Relaxed surfaces of CdZnSn2As4 (I-4)

Miller indices refer to the conventional cell with roughly a = 6.1 Å, c = 12.1 Å. A slab's termination, or an adsorbate's site, needn't be the most stable one. Unless it was free, the lattice is the bulk crystal's, which may come from another functional.

A (110) slab (12 As, 3 Cd, 6 Sn and 3 Zn atoms), relaxed in r2SCAN+rVV10 with the first 8 atoms held:
24
Lattice="7.2872 0 0 -2.4079 6.8779 0 0 0 25.0252" pbc="T T F"
Zn 3.644 0 11.416
As 5.97 0.818 11.406
Sn -1.204 3.439 11.416
As 1.233 4.412 11.425
As 2.487 0.832 13.429
Cd 0 0 13.524
Sn 2.44 3.439 13.524
As 4.916 4.256 13.619
As 1.238 4.226 6.762
As 6.205 0.865 7.069
Zn -0.798 3.275 7.688
Sn 1.511 6.58 7.661
Cd 2.323 3.573 9.128
As 4.892 4.263 9.236
Sn 0.025 0.004 9.287
As 2.47 0.928 9.433
As 1.105 4.257 15.619
Sn 1.259 6.877 15.634
As 6.082 1.045 15.672
Zn 6.004 3.551 15.747
Cd 2.836 3.258 17.292
Sn -2.11 6.571 17.271
As 2.59 0.701 17.91
As 5.153 4.167 17.993

A (101) slab (24 As, 6 Cd, 12 Sn and 6 Zn atoms), relaxed in r2SCAN+rVV10 with the first 22 atoms held:
48
Lattice="7.2872 0 0 -2.4079 10.8821 0 0 0 30.3699" pbc="T T F"
Cd 4.848 1.094 11.815
Cd 0 6.535 11.815
As 2.361 0.642 12.52
As 4.8 6.083 12.52
Zn 1.204 2.728 13.148
Zn 3.644 8.169 13.148
As 6.164 2.218 13.787
As 1.317 7.659 13.787
Sn 4.848 4.361 14.48
Sn 0 9.802 14.48
As 2.371 3.772 15.053
As 4.811 9.213 15.053
Sn 6.051 0.554 15.813
Sn 1.204 5.995 15.813
As 6.055 5.373 16.561
As 1.207 10.814 16.561
Cd 2.408 2.188 17.145
Cd 4.848 7.629 17.145
As -0.079 1.736 17.85
As 2.361 7.177 17.85
Zn 6.051 3.822 18.478
Zn 1.204 9.263 18.478
As 3.607 10.59 7.232
As 0.697 0.917 8.216
Zn 4.662 1.317 8.29
As 3.571 6.396 8.284
Zn -1.517 7.133 8.705
Sn -0.022 3.621 8.752
Sn 2.729 8.792 9.05
As 0.173 8.341 9.79
As 4.937 2.939 9.933
Sn 3.438 4.986 10.535
Sn -1.298 10.471 10.467
As 1.06 4.183 11.161
As 3.652 9.69 11.292
As -1.115 8.844 18.943
As 3.687 3.219 19.147
Sn 2.406 5.405 19.832
Sn 0.14 0.065 19.861
As 2.54 10.305 20.322
As -0.166 4.983 20.495
Sn -1.263 7.357 21.035
Sn 3.769 1.561 21.297
As 3.713 6.371 21.939
Cd 5.141 3.899 22.024
Cd 2.007 8.453 22.104
As 1.442 0.448 22.181
As -0.432 9.031 22.956

A (211) slab (16 As, 4 Cd, 8 Sn and 4 Zn atoms), relaxed in r2SCAN+rVV10 with the first 12 atoms held:
32
Lattice="7.2872 0 0 -0.0318 11.1453 0 0 0 24.5346" pbc="T T F"
As 5.939 9.587 10.538
Zn 3.612 10.348 10.839
As 4.895 5.561 11.263
Cd 2.408 6.367 11.49
As 3.641 1.489 11.764
Sn 1.204 2.386 12.14
As 2.445 8.83 12.394
Sn 7.255 9.55 12.791
As 1.091 4.809 13.141
Zn 6.051 5.569 13.441
As 0.047 0.782 13.865
Cd 4.848 1.588 14.092
As 4.558 6.292 7.341
As 3.835 3.941 7.737
Sn 2.655 7.905 8.177
As 2.891 10.406 8.383
Zn 1.636 4 8.748
As 0.995 6.28 9.173
Cd 0.528 10.913 9.277
Sn 5.88 7.142 9.539
As 0.096 2.377 9.728
Sn 4.851 3.247 10.109
As 5.883 7.885 14.264
Sn 3.499 8.917 14.841
As 4.937 4.109 15.011
Sn 2.416 4.695 15.434
Zn 1.756 1.111 15.668
As 3.84 0.029 16.044
Cd 0.365 7.655 16.021
As 2.719 7.078 16.633
Sn 5.9 2.893 17.143
As 1.271 3.036 17.091

A (001) slab (24 As, 6 Cd, 12 Sn and 6 Zn atoms), relaxed in r2SCAN+rVV10 with the first 28 atoms held:
48
Lattice="5.963 0 0 0 11.926 0 0 0 32.2105" pbc="T T F"
Cd 0 0 11.586
Sn 2.981 2.981 11.586
Cd 0 5.963 11.586
Sn 2.981 8.944 11.586
As 1.564 1.43 13.134
As 4.399 4.533 13.134
As 1.564 7.393 13.134
As 4.399 10.496 13.134
Zn 2.981 0 14.558
Sn 0 2.981 14.558
Zn 2.981 5.963 14.558
Sn 0 8.944 14.558
As 4.412 1.417 15.983
As 1.551 4.546 15.983
As 4.412 7.38 15.983
As 1.551 10.509 15.983
Sn 0 0 17.53
Cd 2.981 2.981 17.53
Sn 0 5.963 17.53
Cd 2.981 8.944 17.53
As 1.417 1.551 19.077
As 4.546 4.412 19.077
As 1.417 7.514 19.077
As 4.546 10.375 19.077
Sn 2.981 0 20.502
Zn 0 2.981 20.502
Sn 2.981 5.963 20.502
Zn 0 8.944 20.502
As 0.933 0.915 7.096
As 5.134 11.042 7.097
Sn 3.044 0.032 8.502
Sn 3.799 5.296 8.743
Zn 0.479 2.499 8.862
Zn 5.664 9.484 8.869
As 4.498 7.574 9.923
As 4.499 1.612 10.049
As 1.524 4.447 9.955
As 1.573 10.422 10.068
As 4.403 7.569 21.909
As 1.495 10.391 21.924
As 4.446 1.628 21.998
As 1.431 4.432 22.016
Sn 2.205 2.263 23.28
Cd 0.327 6.435 23.311
Cd 5.566 11.572 23.316
Sn 2.952 8.976 23.617
As 0.898 8.155 25.17
As 5.014 9.815 25.152

A (121) slab (16 As, 4 Cd, 8 Sn and 4 Zn atoms), relaxed in r2SCAN+rVV10 with the first 12 atoms held:
32
Lattice="7.2872 0 0 0.0318 11.1453 0 0 0 24.4972" pbc="T T F"
Zn 6.083 5.576 10.443
As 3.756 4.823 10.76
Cd 4.879 9.557 11.093
As 2.392 8.823 11.496
Sn 3.644 2.393 11.744
As 1.207 1.489 12.103
Sn 2.44 6.374 12.394
As 7.25 5.582 12.615
Zn 1.236 10.355 13.045
As 6.196 9.601 13.362
Cd 7.287 3.19 13.695
As 4.8 2.456 14.098
Sn 5.08 6.93 7.219
As 2.469 7.287 7.261
As 1.057 11.107 7.938
Zn 3.15 0.517 8.686
As 6.962 4.103 8.658
Cd 2.017 5.162 8.741
Sn 1.247 8.684 9.11
As 6.057 7.874 9.484
Sn 0.121 1.781 9.681
As 4.955 0.844 10.116
Sn 6.081 7.236 14.449
As 3.582 6.183 14.782
Sn 4.982 11.134 15.008
Zn 3.081 3.754 15.209
As 2.561 10.241 15.16
Cd 1.914 7.818 15.971
Sn 1.012 0.778 16.322
As 0.989 3.304 16.282
As 6.794 7.999 16.957
As 6.331 10.422 17.232

A (102) slab (20 As, 5 Cd, 10 Sn and 5 Zn atoms), relaxed in r2SCAN+rVV10 with the first 8 atoms held:
40
Lattice="5.963 0 0 0 16.8383 0 0 0 22.9806" pbc="T T F"
As 1.551 2.1 11.4
Sn 0 4.196 11.495
As 1.417 6.387 11.495
Zn 0 8.405 11.495
As 1.43 10.415 11.503
Cd 0 12.615 11.495
Sn 0 16.825 11.495
As 1.564 14.72 11.581
As 1.506 6.317 6.911
As 1.858 2.19 7.031
As 1.678 14.601 7.049
As 1.637 10.566 7.144
Cd 0.498 0.013 7.667
Sn 0.405 4.104 7.755
Sn 0.341 8.43 7.791
Zn 0.457 12.66 7.777
As 4.414 0.08 9.348
Zn 2.878 2.023 9.303
Cd 2.877 6.252 9.277
As 4.532 12.664 9.311
Sn 2.929 14.752 9.287
As 4.361 4.066 9.395
Sn 3.001 10.567 9.395
As 4.446 8.37 9.542
As 4.543 8.368 13.518
As 4.288 12.717 13.548
Sn 2.974 10.435 13.635
Zn 2.937 14.789 13.629
As 4.384 16.779 13.601
Cd 2.836 2.128 13.745
As 4.534 4.166 13.692
Sn 2.95 6.268 13.68
Sn 0.339 12.674 15.12
Zn 0.476 4.219 15.247
Sn 0.402 0.105 15.253
Cd 0.454 8.257 15.346
As 1.695 14.753 15.828
As 1.645 10.586 15.9
As 1.791 6.128 15.973
As 1.53 2.179 16.098

A (103) slab (32 As, 8 Cd, 16 Sn and 8 Zn atoms), relaxed in r2SCAN+rVV10 with the first 22 atoms held:
64
Lattice="11.1453 0 0 3.1903 11.4913 0 0 0 27.5807" pbc="T T F"
As 5.471 3.185 11.717
As 7.066 8.931 11.717
Cd 7.934 3.986 12.14
Cd 9.529 9.731 12.14
As 9.488 1.931 12.637
As 11.084 7.676 12.637
Sn 11.912 2.882 12.965
Sn 13.507 8.627 12.965
As 2.366 0.827 13.286
As 3.962 6.573 13.286
Sn 4.744 1.777 13.79
Sn 6.339 7.523 13.79
As 8.03 5.583 14.22
As 9.625 11.328 14.22
Zn 8.721 0.673 14.615
Zn 10.317 6.419 14.615
As 11.831 4.514 15.018
As 13.426 10.26 15.018
Cd 3.149 5.314 15.44
Cd 4.744 11.06 15.44
As 4.703 3.259 15.938
As 6.298 9.005 15.938
As 8.009 8.474 7.631
As 5.926 3.795 7.926
As 9.895 1.715 8.135
Sn 5.836 9.816 8.104
As 11.915 7.448 8.164
Zn 8.293 3.498 8.597
Zn 10.195 9.144 8.551
Cd 3.189 8.22 8.828
Cd 0.992 2.461 9.136
As 4.974 5.837 9.116
As 2.994 0.667 9.24
Sn 5.424 1.719 9.561
Sn 7.187 7.137 9.728
As 10.217 11.113 9.989
As 8.942 5.285 10.11
Sn 9.462 0.503 10.385
Sn 11.317 6.3 10.397
As 1.739 4.254 10.92
As 3.234 9.995 10.894
Zn 4.048 5.107 11.268
Zn 5.528 10.857 11.283
Sn 8.696 10.005 16.24
Sn 7.072 4.27 16.272
As 8.716 2.216 16.613
As 10.215 7.867 16.642
Sn 11.106 3.166 17.136
Sn 12.589 8.916 17.103
As 3.302 7.123 17.356
As 1.839 1.325 17.541
Zn 5.627 7.69 17.925
Zn 4.212 2.147 18.048
Cd 8.011 0.5 18.42
As 8.616 11.469 18.464
As 6.651 5.517 18.559
Cd 9.488 6.424 18.778
Sn 2.643 5.263 18.959
Sn 4.116 10.939 19.035
As 11.29 4.512 19.429
As 12.798 10.199 19.414
As 4.866 4.066 19.657
Sn 8.026 9.163 19.675
As 5.463 9.03 20.095

A (116) slab (24 As, 6 Cd, 12 Sn and 6 Zn atoms), relaxed in r2SCAN+rVV10 with the first 16 atoms held:
48
Lattice="8.4329 0 0 0 13.9761 0 0 0 23.8531" pbc="T T F"
As 0.095 13.946 10.776
As 4.122 13.929 10.784
As 2.117 6.916 10.931
As 6.316 7.088 10.851
Sn 0 2.528 11.284
Cd 4.216 2.528 11.284
Sn 2.108 9.516 11.284
Zn 6.325 9.516 11.284
As 2.099 3.271 12.644
As 4.311 10.13 12.569
As 8.338 10.113 12.577
As 6.334 3.1 12.724
Zn 2.108 5.699 13.077
Sn 6.325 5.699 13.077
Cd 0 12.687 13.077
Sn 4.216 12.687 13.077
As 3.37 7.512 7.02
As 0.924 7.541 7.054
As 3.028 0.486 7.23
As 5.518 0.563 7.155
Cd 4.16 9.775 8.022
Zn 6.281 2.628 8.146
Sn 0.208 9.787 8.098
Sn 2.329 2.765 8.167
As 8.382 3.715 8.874
As 4.43 3.969 9.009
As 6.382 10.681 9.046
As 2.172 11.085 9.107
Cd 0.031 6.423 9.405
Sn 4.146 6.553 9.409
Sn 6.28 13.371 9.426
Zn 2.132 13.558 9.437
As 0.105 6.427 14.325
As 4.121 6.213 14.413
As 2.104 13.333 14.455
As 6.32 13.385 14.468
Zn 6.407 1.862 14.996
Sn 2.058 1.969 14.98
Cd 4.15 8.828 14.971
Sn 0.047 9.019 14.976
Zn 2.537 11.55 15.999
Cd 8.102 4.552 16.053
As 4.263 2.26 16.346
Sn 5.143 4.648 16.314
Sn 5.339 11.692 16.307
As 6.366 9.355 16.439
As 8.391 2.07 16.495
As 2.066 9.327 16.548

A (123) slab (20 As, 5 Cd, 10 Sn and 5 Zn atoms), relaxed in r2SCAN+rVV10 with the first 14 atoms held:
40
Lattice="7.2872 0 0 -2.4397 13.1085 0 0 0 25.1223" pbc="T T F"
Sn 2.408 5.873 10.742
As 4.895 1.495 11.071
Sn 6.051 3.839 11.295
As -1.349 12.655 11.615
Cd 2.408 1.804 11.848
As 2.445 10.721 12.141
Zn 3.612 12.879 12.401
As -1.239 8.563 12.567
Sn -0.032 10.844 12.955
As 2.455 6.466 13.283
Sn 3.612 8.81 13.508
As 5.939 4.518 13.827
Cd -0.032 6.775 14.061
As 2.445 2.584 14.354
As 3.527 2.306 6.846
As 0.015 0.506 7.516
Cd 4.344 4.291 8.081
As 1.254 11.599 8.068
Zn 1.522 2.278 8.228
Sn 4.881 0.774 8.516
As 1.291 7.419 9.05
Sn -1.125 11.94 9.054
As 4.956 9.673 9.536
Cd 2.285 9.767 9.634
As 4.944 5.832 10.004
Zn -0.817 7.874 10.052
As 1.189 3.562 10.318
Zn 3.636 4.708 14.626
As 5.847 0.459 14.784
Sn -0.072 2.665 15.112
As 0.08 11.629 15.489
Cd 4.812 11.652 15.783
As 3.505 9.348 16.116
Sn 3.594 0.95 16.21
Zn 1.092 9.603 16.186
Sn 4.761 7.129 16.815
As -0.008 7.567 16.757
Sn 1.277 5.329 17.077
As 4.355 4.622 17.208
As 6.582 3.643 17.551
